Relaxed structures from a DFT study of these cases:
- tricarbonyl(1,3-cyclohexadiene)ruthenium adsorbed on a full inhibitor layer of trimethoxy(propyl)silane (bound by Si(nPr)(OMe)3 + H* → SiC5H13O2* + CH4O; 2.8 per nm²) on amorphous SiO2 with 4.1 OH per nm²
- the reaction [C5H13O2Si]* + Ru(chd)(CO)3 → [C5H13O2Si]Ru(chd)(CO)2* + CO (Ru(chd)(CO)3 = tricarbonyl(1,3-cyclohexadiene)ruthenium) at a full inhibitor layer of trimethoxy(propyl)silane (bound by Si(nPr)(OMe)3 + H* → SiC5H13O2* + CH4O; 2.8 per nm²) on amorphous SiO2 with 4.1 OH per nm²
- the reaction Ru(chd)(CO)3 → Ru(chd)(CO)2* + CO (Ru(chd)(CO)3 = tricarbonyl(1,3-cyclohexadiene)ruthenium) at a full inhibitor layer of trimethoxy(propyl)silane (bound by Si(nPr)(OMe)3 + H* → SiC5H13O2* + CH4O; 2.8 per nm²) on amorphous SiO2 with 4.1 OH per nm²
- the reaction O-H* + Ru(chd)(CO)3 → O-Ru(CO)3(chd·H)* (Ru(chd)(CO)3 = tricarbonyl(1,3-cyclohexadiene)ruthenium) at a full inhibitor layer of trimethoxy(propyl)silane (bound by Si(nPr)(OMe)3 + H* → SiC5H13O2* + CH4O; 2.8 per nm²) on amorphous SiO2 with 4.1 OH per nm²
- tricarbonyl(1,3-cyclohexadiene)ruthenium adsorbed on a full inhibitor layer of trimethoxy(propyl)silane (bound by Si(nPr)(OMe)3 + H* → SiC5H13O2* + CH4O; 2.8 per nm²), less one molecule per cell, on amorphous SiO2 with 4.1 OH per nm²
- the reaction Ru(chd)(CO)3 → Ru(chd)(CO)2* + CO (Ru(chd)(CO)3 = tricarbonyl(1,3-cyclohexadiene)ruthenium) at a full inhibitor layer of trimethoxy(propyl)silane (bound by Si(nPr)(OMe)3 + H* → SiC5H13O2* + CH4O; 2.8 per nm²), less one molecule per cell, on amorphous SiO2 with 4.1 OH per nm²
- the reaction O-H* + Ru(chd)(CO)3 → O-Ru(CO)3(chd·H)* (Ru(chd)(CO)3 = tricarbonyl(1,3-cyclohexadiene)ruthenium) at a full inhibitor layer of trimethoxy(propyl)silane (bound by Si(nPr)(OMe)3 + H* → SiC5H13O2* + CH4O; 2.8 per nm²), less one molecule per cell, on amorphous SiO2 with 4.1 OH per nm²
- the reaction [C5H13O2Si]* + Ru(chd)(CO)3 → [C5H13O2Si]Ru(chd)(CO)2* + CO (Ru(chd)(CO)3 = tricarbonyl(1,3-cyclohexadiene)ruthenium) at a full inhibitor layer of trimethoxy(propyl)silane (bound by Si(nPr)(OMe)3 + H* → SiC5H13O2* + CH4O; 2.8 per nm²), less one molecule per cell, on amorphous SiO2 with 4.1 OH per nm²

They can include metastable forms and reference structures, such as a clean host or a free molecule. Learned potentials proposed many of the starting structures, and made any amorphous part.

A slab (C29H68O71RuSi33), relaxed in r2SCAN+rVV10 with the first 34 atoms held:
202
Lattice="12.0481 0 0 -0.1842 12.0409 0 0 0 32.5" pbc="T T F"
H 6.495 8.504 6
H 1.397 2.37 6.221
H 5.891 4.253 6.189
H 11.44 11.547 6.236
O 0.269 11.591 6.618
O 0.771 2.226 6.933
O 8.161 3.645 7.092
H 10.633 4.226 7.212
Si 6.606 3.958 7.436
Si 6.571 8.685 7.449
Si 0.771 0.764 7.654
O 7.192 10.182 7.744
H 2.94 4.14 7.884
Si 9.444 3.98 8.027
O 5.941 2.668 8.148
O 7.549 7.546 8.092
O 5.076 8.57 8.086
O 2.237 0.405 8.21
O 6.488 5.182 8.481
O 9.145 0.083 8.704
O 11.695 0.874 8.784
O 9.067 5.368 8.81
O 3.884 10.753 8.875
O 9.703 2.679 8.951
Si 7.654 6.183 8.968
Si 7.948 10.878 9.001
Si 3.326 0.06 9.347
Si 10.2 1.178 9.301
Si 4.285 9.267 9.312
O 8.806 9.659 9.647
O 2.968 8.441 9.835
O 6.863 11.426 10.101
O 5.329 9.28 10.562
O 2.308 11.819 10.685
Si 3.019 4.303 9.326
O 3.053 5.898 9.461
O 4.472 1.158 9.659
Si 5.36 2.51 9.658
O 4.373 3.732 9.996
O 1.788 3.623 10.135
O 7.307 6.466 10.515
Si 2.858 7.022 10.572
O 6.546 2.616 10.76
O 10.351 1.101 10.907
Si 9.183 9.479 11.223
O 1.405 6.769 11.253
O 10.647 10.06 11.508
O 11.74 3.281 11.569
O 4.123 7.046 11.603
O 9.041 3.185 11.75
Si 1.311 3.331 11.656
O 9.016 7.962 11.733
Si 7.105 11.491 11.718
Si 10.45 2.371 11.914
Si 4.987 8.402 11.922
Si 7.602 2.447 11.974
Si 7.683 7.062 11.965
Si 1.976 0.31 12.113
O 7.951 0.872 12.059
O 8.145 10.34 12.103
O 1.983 1.943 12.191
O 0.276 11.888 12.336
O 6.415 7.938 12.527
O 1.741 4.58 12.631
Si 1.183 6.117 12.727
Si 11.367 10.687 12.812
O 5.878 11.315 12.765
O 4.025 9.286 12.873
O 8.006 5.894 13.01
O 2.698 11.622 13.237
O 11.732 6.066 13.344
O 10.677 1.918 13.446
O 7.037 2.838 13.434
O 0.204 9.442 13.352
O 1.914 7.224 13.681
Si 3.338 10.304 13.929
O 10.308 11.359 13.858
H 9.965 3.889 14.283
Si 1.108 8.514 14.32
H 5.395 4.974 14.405
Si 5.886 11.39 14.409
Si 10.217 0.792 14.529
H 4.403 3.499 14.481
Si 8.549 5.653 14.527
O 9.141 4.151 14.703
H 3.647 5.084 14.726
Si 7.293 2.02 14.835
O 9.725 6.748 14.814
O 2.284 9.48 14.844
O 6.138 0.878 14.873
O 8.682 1.166 14.894
H 1.15 2.492 14.908
C 4.55 4.498 14.905
Si 11.307 6.479 14.886
H 4.872 7.82 14.864
O 4.462 10.836 14.941
O 7.01 10.463 15.098
H 2.592 1.485 15.217
H 9.453 9.231 15.345
O 0.066 7.828 15.351
C 1.924 2.242 15.642
O 7.379 5.803 15.609
O 11.084 0.928 15.866
H 2.503 3.141 15.856
O 11.709 5.267 15.869
H 7.123 6.713 15.882
C 5.005 7.826 15.947
O 7.012 2.961 16.095
O 4.764 4.445 16.311
H 4.795 6.828 16.333
O 6.363 8.149 16.272
H 4.31 8.541 16.389
C 9.642 9.411 16.403
Si 6.936 9.675 16.549
H 10.223 10.328 16.506
O 0.599 11.204 16.591
H 10.208 8.579 16.815
O 1.348 1.795 16.86
Si 0.198 0.649 16.982
H 2.232 6.652 16.988
Si 5.84 3.508 17.107
O 8.427 9.535 17.141
H 2.586 10.937 17.144
H 4.62 1.384 17.167
H 9.01 4.163 17.236
H 1.526 9.522 17.311
C 1.584 10.604 17.429
H 9.409 2.468 17.513
Si 11.63 5.148 17.512
H 5.765 11.594 17.464
H 4.885 10.137 17.815
C 5.896 10.562 17.805
C 5.021 2.065 17.928
C 9.533 3.481 17.904
H 1.853 4.378 17.891
O 10.696 6.442 17.9
O 10.927 3.769 17.985
H 6.147 6.371 18.086
C 1.999 6.536 18.054
H 7.85 5.886 18.153
O 6.486 4.337 18.344
C 1.257 5.214 18.271
H 1.346 7.377 18.312
H 9.505 11.878 18.253
H 5.813 1.506 18.444
H 3.041 2.773 18.384
H 1.415 10.845 18.483
C 6.854 5.687 18.554
H 3.949 5.787 18.606
C 11.613 0.751 18.71
H 3.819 7.549 18.698
H 11.134 9.972 18.661
H 11.375 1.807 18.847
C 3.919 2.426 18.93
H 9.09 3.542 18.902
C 3.283 6.612 18.869
C 10.229 11.908 19.078
H 3.206 0.402 19.193
C 10.343 6.744 19.244
H 9.542 7.483 19.227
C 6.471 10.56 19.23
H 7.466 11.012 19.219
H 1.139 5.022 19.346
H 7.208 8.52 19.251
H 0.393 0.563 19.403
C 10.61 10.486 19.47
H 4.239 3.26 19.564
H 6.857 5.871 19.632
H 9.724 9.896 19.713
C 3.522 1.247 19.809
H 7.979 1.545 19.826
H 9.989 5.853 19.774
H 11.195 7.165 19.787
C 6.557 9.169 19.844
H 9.888 0.328 19.92
H 3.068 6.54 19.938
H 5.572 8.697 19.894
H 5.847 11.2 19.863
H 6.373 3.422 20.338
H 11.267 10.494 20.344
H 4.367 0.914 20.418
H 2.7 1.504 20.481
C 7.53 1.642 20.807
H 6.961 9.204 20.858
C 6.625 2.692 21.096
O 11.349 2.793 21.349
C 10.255 2.852 21.687
H 8.707 0.125 21.774
C 7.9 0.834 21.932
O 8.413 6.02 22.142
C 8.445 4.874 22.199
Ru 8.443 2.967 22.297
H 6.092 11.586 22.443
C 6.226 2.786 22.468
H 5.669 3.676 22.744
C 6.823 0.382 22.895
H 4.83 1.255 22.988
C 5.863 1.532 23.232
H 7.104 12.028 23.801
C 8.765 2.751 24.164
H 5.876 1.745 24.303
O 8.895 2.571 25.288

A slab (C29H68O71RuSi33), relaxed in r2SCAN+rVV10 with the first 34 atoms held:
202
Lattice="12.0481 0 0 -0.1842 12.0409 0 0 0 32.5" pbc="T T F"
H 6.495 8.504 6
H 1.397 2.37 6.221
H 5.891 4.253 6.189
H 11.44 11.547 6.236
O 0.269 11.591 6.618
O 0.771 2.226 6.933
O 8.161 3.645 7.092
H 10.633 4.226 7.212
Si 6.606 3.958 7.436
Si 6.571 8.685 7.449
Si 0.771 0.764 7.654
O 7.192 10.182 7.744
H 2.94 4.14 7.884
Si 9.444 3.98 8.027
O 5.941 2.668 8.148
O 7.549 7.546 8.092
O 5.076 8.57 8.086
O 2.237 0.405 8.21
O 6.488 5.182 8.481
O 9.145 0.083 8.704
O 11.695 0.874 8.784
O 9.067 5.368 8.81
O 3.884 10.753 8.875
O 9.703 2.679 8.951
Si 7.654 6.183 8.968
Si 7.948 10.878 9.001
Si 3.326 0.06 9.347
Si 10.2 1.178 9.301
Si 4.285 9.267 9.312
O 8.806 9.659 9.647
O 2.968 8.441 9.835
O 6.863 11.426 10.101
O 5.329 9.28 10.562
O 2.308 11.819 10.685
Si 3.015 4.301 9.328
O 3.042 5.896 9.46
O 4.471 1.159 9.659
Si 5.359 2.511 9.659
O 4.372 3.734 9.994
O 1.789 3.619 10.144
O 7.302 6.471 10.512
Si 2.862 7.022 10.572
O 6.539 2.615 10.769
O 10.354 1.106 10.906
Si 9.188 9.476 11.22
O 1.414 6.777 11.267
O 10.655 10.053 11.499
O 11.736 3.286 11.579
O 4.132 7.041 11.596
O 9.037 3.172 11.742
Si 1.304 3.329 11.664
O 9.02 7.96 11.73
Si 7.105 11.482 11.716
Si 10.449 2.372 11.929
Si 4.991 8.398 11.921
Si 7.603 2.443 11.976
Si 7.683 7.063 11.959
Si 1.985 0.305 12.118
O 7.938 0.864 12.067
O 8.156 10.341 12.101
O 1.974 1.938 12.2
O 0.3 11.85 12.358
O 6.419 7.942 12.526
O 1.74 4.579 12.641
Si 1.194 6.119 12.737
Si 11.378 10.654 12.812
O 5.878 11.287 12.76
O 4.016 9.266 12.878
O 8.005 5.89 12.997
O 2.732 11.629 13.234
O 11.741 6.093 13.348
O 0.194 9.388 13.34
O 10.71 1.85 13.428
O 7.05 2.829 13.447
O 1.937 7.215 13.701
Si 3.343 10.299 13.929
O 10.329 11.308 13.879
Si 1.115 8.501 14.327
H 5.355 4.904 14.413
Si 5.902 11.349 14.404
Si 10.231 0.754 14.515
H 4.412 3.399 14.505
O 9.252 4.167 14.535
Si 8.567 5.644 14.5
Si 7.311 1.979 14.824
H 3.61 4.958 14.771
O 9.716 6.766 14.827
O 2.262 9.506 14.845
O 6.158 0.836 14.87
O 8.695 1.125 14.876
H 1.117 2.313 14.923
C 4.535 4.401 14.929
Si 11.296 6.493 14.88
O 4.48 10.795 14.947
H 4.293 7.695 14.988
H 10.051 4.067 15.064
O 7.034 10.409 15.069
H 2.601 1.349 15.155
O 0.089 7.809 15.376
H 9.882 9.409 15.468
C 1.919 2.064 15.626
O 7.383 5.728 15.576
H 6.964 6.606 15.724
O 11.063 0.922 15.878
H 2.475 2.974 15.857
O 11.657 5.255 15.866
C 4.694 7.739 16.001
O 6.092 8.014 15.951
O 7.066 2.909 16.102
O 4.782 4.351 16.331
Si 6.899 9.387 16.356
H 4.552 6.767 16.475
C 9.603 9.457 16.519
H 4.157 8.505 16.565
O 8.357 8.802 16.732
O 0.331 11.015 16.66
O 1.402 1.546 16.841
H 9.559 10.506 16.823
Si 0.135 0.536 17.001
H 4.703 1.271 17.118
Si 5.875 3.42 17.11
H 10.359 8.941 17.108
H 9.059 4.322 17.201
H 9.423 2.591 17.272
H 2.214 6.844 17.277
H 0.997 9.205 17.341
H 2.225 10.491 17.343
Si 11.67 5.157 17.517
C 1.171 10.264 17.53
H 5.028 10.39 17.604
H 1.935 4.409 17.671
C 9.544 3.541 17.791
C 6.094 10.225 17.799
H 9.05 0.25 17.915
C 5.071 1.949 17.898
H 6.119 6.271 17.925
O 10.802 6.481 17.939
H 6.523 11.23 17.896
O 10.932 3.792 17.985
H 7.825 5.85 18.103
C 1.32 5.123 18.229
H 3.077 2.656 18.294
C 2.025 6.481 18.295
H 5.852 1.383 18.427
O 6.496 4.271 18.352
C 6.821 5.646 18.477
H 3.999 5.664 18.618
H 0.946 10.468 18.582
C 11.683 0.705 18.774
H 9.043 3.491 18.761
H 1.366 7.223 18.758
C 3.936 2.3 18.866
C 9.205 0.177 18.996
H 11.399 1.745 18.953
H 5.875 8.439 19.002
H 10.613 10.768 18.984
H 3.194 0.28 19.095
C 3.334 6.403 19.069
H 3.852 7.365 19.09
C 6.286 9.449 19.109
H 1.229 4.701 19.238
C 10.312 6.732 19.248
H 9.551 7.511 19.179
H 0.58 0.582 19.319
H 7.356 9.31 19.294
C 10.442 11.789 19.339
H 9 1.164 19.415
H 8.286 11.518 19.399
H 4.24 3.125 19.517
H 6.773 5.911 19.537
C 3.506 1.119 19.724
H 9.857 5.836 19.681
H 11.115 7.074 19.91
H 7.185 2.363 19.998
H 3.15 6.099 20.103
H 4.561 10.239 20.161
C 5.639 10.135 20.305
H 4.331 0.774 20.353
H 2.67 1.381 20.377
H 6.046 11.141 20.442
H 10.538 11.749 20.43
H 5.779 4.297 20.761
C 6.909 2.461 21.039
O 10.859 3.264 21.097
H 5.808 9.575 21.227
C 9.82 3.453 21.545
C 6.115 3.551 21.468
H 8.154 0.888 21.805
C 7.416 1.632 22.093
O 8.268 6.771 22.054
C 8.224 5.63 22.176
Ru 8.115 3.73 22.363
H 5.849 0.41 22.881
C 5.942 3.66 22.883
C 6.494 1.229 23.224
H 5.481 4.575 23.243
H 4.578 2.188 23.611
C 5.646 2.419 23.697
H 7.087 0.826 24.047
C 8.666 3.538 24.178
H 5.829 2.628 24.753
O 8.931 3.383 25.282

A slab (C29H68O71RuSi33), relaxed in r2SCAN+rVV10 with the first 34 atoms held:
202
Lattice="12.0481 0 0 -0.1842 12.0409 0 0 0 32.5" pbc="T T F"
H 6.495 8.504 6
H 1.397 2.37 6.221
H 5.891 4.253 6.189
H 11.44 11.547 6.236
O 0.269 11.591 6.618
O 0.771 2.226 6.933
O 8.161 3.645 7.092
H 10.633 4.226 7.212
Si 6.606 3.958 7.436
Si 6.571 8.685 7.449
Si 0.771 0.764 7.654
O 7.192 10.182 7.744
H 2.94 4.14 7.884
Si 9.444 3.98 8.027
O 5.941 2.668 8.148
O 7.549 7.546 8.092
O 5.076 8.57 8.086
O 2.237 0.405 8.21
O 6.488 5.182 8.481
O 9.145 0.083 8.704
O 11.695 0.874 8.784
O 9.067 5.368 8.81
O 3.884 10.753 8.875
O 9.703 2.679 8.951
Si 7.654 6.183 8.968
Si 7.948 10.878 9.001
Si 3.326 0.06 9.347
Si 10.2 1.178 9.301
Si 4.285 9.267 9.312
O 8.806 9.659 9.647
O 2.968 8.441 9.835
O 6.863 11.426 10.101
O 5.329 9.28 10.562
O 2.308 11.819 10.685
Si 3.02 4.3 9.327
O 3.054 5.896 9.455
O 4.472 1.158 9.659
Si 5.362 2.509 9.662
O 4.376 3.733 9.994
O 1.793 3.622 10.145
O 7.295 6.473 10.508
Si 2.867 7.02 10.567
O 6.532 2.612 10.785
O 10.348 1.105 10.905
Si 9.183 9.47 11.219
O 1.416 6.774 11.253
O 10.653 10.042 11.49
O 11.731 3.288 11.561
O 4.131 7.043 11.597
O 9.031 3.172 11.745
Si 1.298 3.33 11.661
O 9.014 7.954 11.733
Si 7.104 11.48 11.719
Si 10.447 2.375 11.921
Si 4.99 8.399 11.923
Si 7.6 2.439 11.99
Si 7.676 7.058 11.958
Si 1.981 0.307 12.115
O 7.938 0.861 12.071
O 8.153 10.337 12.102
O 1.967 1.939 12.202
O 0.293 11.854 12.335
O 6.417 7.941 12.528
O 1.727 4.579 12.641
Si 1.184 6.12 12.721
Si 11.384 10.65 12.793
O 5.88 11.288 12.771
O 4.018 9.266 12.887
O 7.986 5.871 12.984
O 2.716 11.623 13.234
O 11.719 6.113 13.302
O 0.214 9.393 13.313
O 10.719 1.853 13.416
O 7.065 2.815 13.472
O 1.93 7.208 13.691
Si 3.334 10.298 13.931
O 10.343 11.301 13.867
Si 1.112 8.497 14.313
Si 5.897 11.345 14.416
Si 10.261 0.749 14.501
O 9.244 4.159 14.546
H 5.268 4.873 14.538
Si 8.544 5.629 14.49
H 4.453 3.297 14.637
Si 7.346 1.961 14.846
Si 11.27 6.497 14.836
O 9.688 6.762 14.8
O 2.256 9.5 14.849
O 6.182 0.827 14.897
O 8.725 1.1 14.879
H 3.54 4.779 14.971
O 4.464 10.81 14.951
H 1.575 2.057 15.078
H 10.045 4.087 15.079
C 4.514 4.297 15.078
H 4.216 7.643 15.067
O 7.006 10.383 15.086
O 0.064 7.809 15.342
H 9.82 9.284 15.334
H 2.741 0.815 15.606
O 7.357 5.711 15.563
H 6.921 6.581 15.706
O 11.132 0.926 15.837
O 11.63 5.251 15.813
C 2.185 1.705 15.918
O 6.042 7.992 15.964
O 7.141 2.874 16.145
C 4.642 7.738 16.067
H 2.899 2.485 16.182
Si 6.879 9.35 16.362
C 9.562 9.435 16.379
O 4.826 4.244 16.466
H 4.494 6.795 16.597
H 4.128 8.543 16.596
H 9.478 10.508 16.566
O 8.348 8.757 16.689
O 0.268 10.957 16.705
H 10.351 9.019 17.003
Si 0.074 0.477 17.052
O 1.385 1.441 17.061
Si 5.982 3.356 17.203
H 4.917 1.164 17.261
H 9.671 2.736 17.293
H 9.223 4.447 17.387
H 2.117 4.549 17.399
H 1.927 6.288 17.378
H 0.808 9.117 17.419
H 2.111 10.33 17.426
Si 11.822 5.276 17.458
C 1.043 10.167 17.599
H 5.115 10.512 17.647
C 9.76 3.642 17.896
C 1.566 5.371 17.868
H 6.002 6.171 17.934
O 11.011 6.625 17.899
C 6.132 10.157 17.853
C 5.248 1.869 18.033
H 7.753 5.955 18.036
H 9.287 0.391 18.075
O 11.14 3.949 18.096
H 6.715 11.059 18.082
H 3.281 2.673 18.425
O 6.626 4.248 18.407
C 6.799 5.655 18.47
H 6.046 1.348 18.581
H 0.816 10.398 18.645
C 11.336 0.665 18.714
H 5.599 8.29 18.809
H 9.826 10.991 18.757
C 9.948 0.036 18.876
H 3.213 0.207 18.939
H 11.296 1.738 18.924
H 9.281 3.478 18.865
H 9.458 7.526 18.873
C 4.086 2.185 18.982
H 4.014 5.173 19.109
C 10.302 6.872 19.103
C 6.137 9.21 19.063
H 3.513 6.856 19.266
H 7.166 8.903 19.277
C 1.881 5.433 19.367
H 12.018 0.255 19.47
H 9.919 5.944 19.54
H 6.774 5.957 19.519
C 3.326 5.841 19.631
C 3.533 0.949 19.676
H 4.415 2.904 19.738
H 1.676 4.457 19.817
H 10.947 7.365 19.836
H 1.21 6.142 19.866
H 4.467 10.082 20.134
C 9.32 0.362 20.224
H 4.292 0.486 20.312
H 2.67 1.194 20.299
C 5.513 9.819 20.309
H 8.132 11.98 20.319
H 9.25 1.444 20.358
H 7.201 2.535 20.48
H 6.035 10.734 20.602
H 3.564 5.82 20.698
H 5.76 4.572 20.794
H 9.745 12.012 21.044
H 5.555 9.127 21.153
O 10.85 3.744 21.28
C 6.927 2.868 21.474
C 6.118 4.015 21.649
O 8.226 7.36 21.614
C 9.817 4.013 21.699
C 8.201 6.255 21.927
Ru 8.116 4.426 22.474
H 8.201 1.535 22.573
C 7.451 2.311 22.686
C 5.948 4.441 23.004
H 5.472 5.406 23.149
H 5.912 1.273 23.745
C 6.539 2.161 23.885
H 4.602 3.145 24.041
C 5.666 3.41 24.076
C 8.689 4.61 24.283
H 7.142 1.972 24.775
H 5.838 3.855 25.058
O 8.967 4.68 25.392

A slab (C20H60O68Si33), relaxed in r2SCAN+rVV10 with the first 34 atoms held:
181
Lattice="12.0481 0 0 -0.1842 12.0409 0 0 0 30" pbc="T T F"
H 6.495 8.504 6
H 1.397 2.37 6.221
H 5.891 4.253 6.189
H 11.44 11.547 6.235
O 0.269 11.591 6.618
O 0.771 2.226 6.933
O 8.161 3.645 7.092
H 10.633 4.226 7.212
Si 6.606 3.958 7.436
Si 6.571 8.685 7.449
Si 0.771 0.764 7.654
O 7.192 10.182 7.744
H 2.94 4.14 7.884
Si 9.444 3.98 8.027
O 5.941 2.668 8.148
O 7.549 7.546 8.092
O 5.076 8.57 8.086
O 2.237 0.405 8.21
O 6.488 5.182 8.481
O 9.145 0.083 8.704
O 11.695 0.874 8.784
O 9.067 5.368 8.81
O 3.884 10.753 8.875
O 9.703 2.679 8.951
Si 7.654 6.183 8.968
Si 7.948 10.878 9.001
Si 3.326 0.06 9.346
Si 10.2 1.178 9.301
Si 4.285 9.267 9.312
O 8.806 9.659 9.647
O 2.968 8.441 9.835
O 6.863 11.426 10.101
O 5.329 9.28 10.562
O 2.308 11.819 10.685
Si 3.021 4.303 9.329
O 3.037 5.897 9.473
O 4.474 1.16 9.663
Si 5.364 2.512 9.661
O 4.38 3.738 9.995
O 1.796 3.612 10.138
O 7.305 6.468 10.516
Si 2.851 7.026 10.584
O 6.557 2.626 10.766
O 10.341 1.088 10.903
Si 9.196 9.476 11.218
O 1.404 6.776 11.281
O 10.665 10.046 11.493
O 11.749 3.261 11.565
O 4.123 7.048 11.604
Si 1.32 3.326 11.661
O 9.018 7.961 11.727
Si 7.109 11.475 11.717
O 9.062 3.166 11.823
Si 10.481 2.334 11.926
Si 4.977 8.409 11.922
Si 7.599 2.43 11.988
Si 7.671 7.083 11.963
Si 1.985 0.307 12.119
O 7.946 0.86 12.051
O 8.167 10.343 12.101
O 1.992 1.939 12.198
O 0.289 11.873 12.331
O 6.41 7.966 12.524
O 1.745 4.575 12.636
Si 1.186 6.111 12.755
Si 11.391 10.66 12.801
O 5.893 11.286 12.772
O 4 9.288 12.864
O 7.974 5.935 13.031
O 2.711 11.633 13.249
O 0.238 9.416 13.32
O 10.723 1.845 13.432
O 11.744 6.056 13.387
O 7.05 2.818 13.456
H 9.349 3.875 13.651
O 1.935 7.209 13.709
Si 3.333 10.304 13.936
O 10.337 11.31 13.864
Si 1.119 8.502 14.327
Si 5.906 11.353 14.418
Si 10.234 0.747 14.521
O 9.236 4.21 14.548
H 5.453 4.837 14.506
Si 8.553 5.684 14.535
H 4.399 3.405 14.593
H 0.88 2.657 14.818
H 3.714 5.023 14.83
O 9.718 6.787 14.846
O 6.151 0.843 14.881
O 8.693 1.123 14.854
Si 7.308 1.979 14.85
Si 11.297 6.482 14.922
H 4.615 7.701 14.865
O 2.275 9.492 14.857
O 4.48 10.799 14.942
C 4.591 4.398 15.011
O 7.037 10.432 15.107
H 2.425 1.829 15.17
O 0.064 7.843 15.353
H 9.666 9.31 15.36
C 1.682 2.539 15.553
H 2.161 3.506 15.699
O 7.417 5.754 15.658
O 11.053 0.885 15.883
H 7.067 6.646 15.885
C 4.853 7.751 15.929
O 11.712 5.321 15.96
O 7.079 2.909 16.126
O 6.238 8.049 16.104
O 4.807 4.34 16.417
H 4.656 6.777 16.379
H 4.222 8.505 16.401
C 9.646 9.514 16.429
Si 6.921 9.503 16.469
H 9.824 10.578 16.594
O 0.772 11.45 16.664
O 1.167 2.114 16.806
H 10.427 8.933 16.913
Si 0.191 0.826 16.999
H 9.686 2.794 17
H 2.232 6.785 17.03
O 8.398 9.125 16.997
H 4.937 1.217 17.154
Si 5.923 3.423 17.186
H 9.056 4.423 17.274
H 2.056 9.969 17.252
H 2.762 11.598 17.259
H 4.895 10.425 17.48
C 1.859 11.017 17.474
Si 11.633 5.316 17.604
H 9.16 0.252 17.745
C 9.6 3.596 17.733
C 5.94 10.334 17.797
O 10.717 6.651 17.883
H 6.299 11.364 17.902
C 5.168 1.919 17.965
H 6.093 6.256 18.013
H 1.865 4.581 18.094
C 1.962 6.756 18.092
H 3.124 2.563 18.233
O 10.9 3.989 18.175
H 1.275 7.596 18.244
H 7.813 5.935 18.273
O 6.584 4.273 18.395
C 1.246 5.435 18.393
H 1.628 11.11 18.541
H 5.959 1.438 18.556
H 9.029 3.248 18.594
C 6.803 5.657 18.583
H 3.695 7.901 18.733
C 9.266 0.045 18.814
C 11.676 0.864 18.758
C 3.921 2.123 18.836
H 3.924 6.147 18.765
H 10.834 10.832 18.762
C 3.205 6.949 18.945
H 11.259 1.85 18.975
H 5.729 8.569 19.036
H 3.547 1.139 19.146
H 9.542 7.837 19.053
H 8.433 11.244 19.059
C 10.327 7.088 19.175
C 6.011 9.621 19.152
C 10.528 11.791 19.194
H 0.553 0.818 19.347
H 8.899 0.925 19.348
H 1.103 5.329 19.476
H 7.046 9.609 19.508
H 6.679 5.878 19.646
H 11.172 7.542 19.705
H 4.447 3.988 19.825
H 9.938 6.26 19.776
H 4.068 10.262 19.864
H 2.952 6.935 20.009
C 4.155 2.969 20.081
C 5.112 10.279 20.191
H 5.391 11.325 20.337
H 10.584 11.663 20.279
H 4.954 2.55 20.698
H 3.249 3.021 20.689
H 5.168 9.773 21.156
